Relaxed point defects in Hg3CdTe4 (P-43m)

Each is one defect in a periodic cell, named by the atoms that it adds and removes. Nearby atoms may have rearranged, and its site needn't be the most stable one. Unless it was free, the lattice is the bulk crystal's, which may come from another functional.

One interstitial Na atom (Cd8Hg24NaTe32), relaxed in r2SCAN+rVV10 with the lattice free:
65
Lattice="13.0928 0.0015 0.0015 0.0015 13.0928 0.0015 0.0015 0.0015 13.0928" pbc="T T T"
Cd 6.536 6.533 0.003
Te 8.285 1.547 1.544
Te 1.55 8.282 1.544
Te 1.623 1.62 1.617
Te 4.9 4.897 1.64
Te 11.454 4.915 1.64
Te 8.174 8.172 1.611
Te 11.452 11.45 1.617
Te 4.917 11.452 1.64
Hg 6.679 3.117 3.114
Hg 3.119 6.677 3.114
Hg 13.087 3.255 3.252
Hg 9.789 6.545 3.259
Hg 6.547 9.786 3.259
Hg 13.044 9.854 3.32
Hg 9.856 13.042 3.32
Hg 3.257 13.085 3.252
Te 4.9 1.642 4.894
Te 11.454 1.643 4.912
Te 1.645 4.897 4.894
Na 4.868 4.866 4.863
Te 8.138 4.908 4.905
Te 4.91 8.136 4.905
Te 11.447 8.152 4.905
Te 8.155 11.445 4.905
Te 1.645 11.452 4.912
Cd 6.536 0.006 6.531
Hg 9.789 3.262 6.542
Cd 0.008 6.533 6.531
Hg 3.264 9.786 6.542
Hg 9.845 9.843 6.506
Cd 13.077 13.075 6.52
Hg 3.119 3.117 6.674
Cd 6.669 6.666 6.663
Te 4.91 4.908 8.133
Te 11.447 4.908 8.149
Te 4.91 11.445 8.149
Te 8.174 1.614 8.169
Te 1.616 8.172 8.169
Te 11.459 11.457 8.171
Te 1.55 1.547 8.279
Te 8.256 8.254 8.251
Hg 6.547 3.262 9.784
Hg 3.264 6.545 9.784
Hg 9.845 6.509 9.84
Hg 6.512 9.843 9.84
Hg 13.079 9.815 9.812
Hg 9.817 13.077 9.812
Hg 13.044 3.323 9.851
Hg 3.325 13.042 9.851
Te 4.917 1.643 11.449
Te 11.452 1.619 11.447
Te 1.645 4.915 11.449
Te 8.155 4.908 11.442
Te 4.91 8.152 11.442
Te 1.622 11.45 11.447
Te 11.459 8.174 11.454
Te 8.176 11.457 11.454
Hg 9.856 3.323 13.039
Hg 3.325 9.854 13.039
Hg 3.257 3.255 13.082
Cd 13.077 6.523 13.072
Hg 9.817 9.815 13.074
Cd 6.525 13.075 13.072
Cd 13.088 13.085 13.082
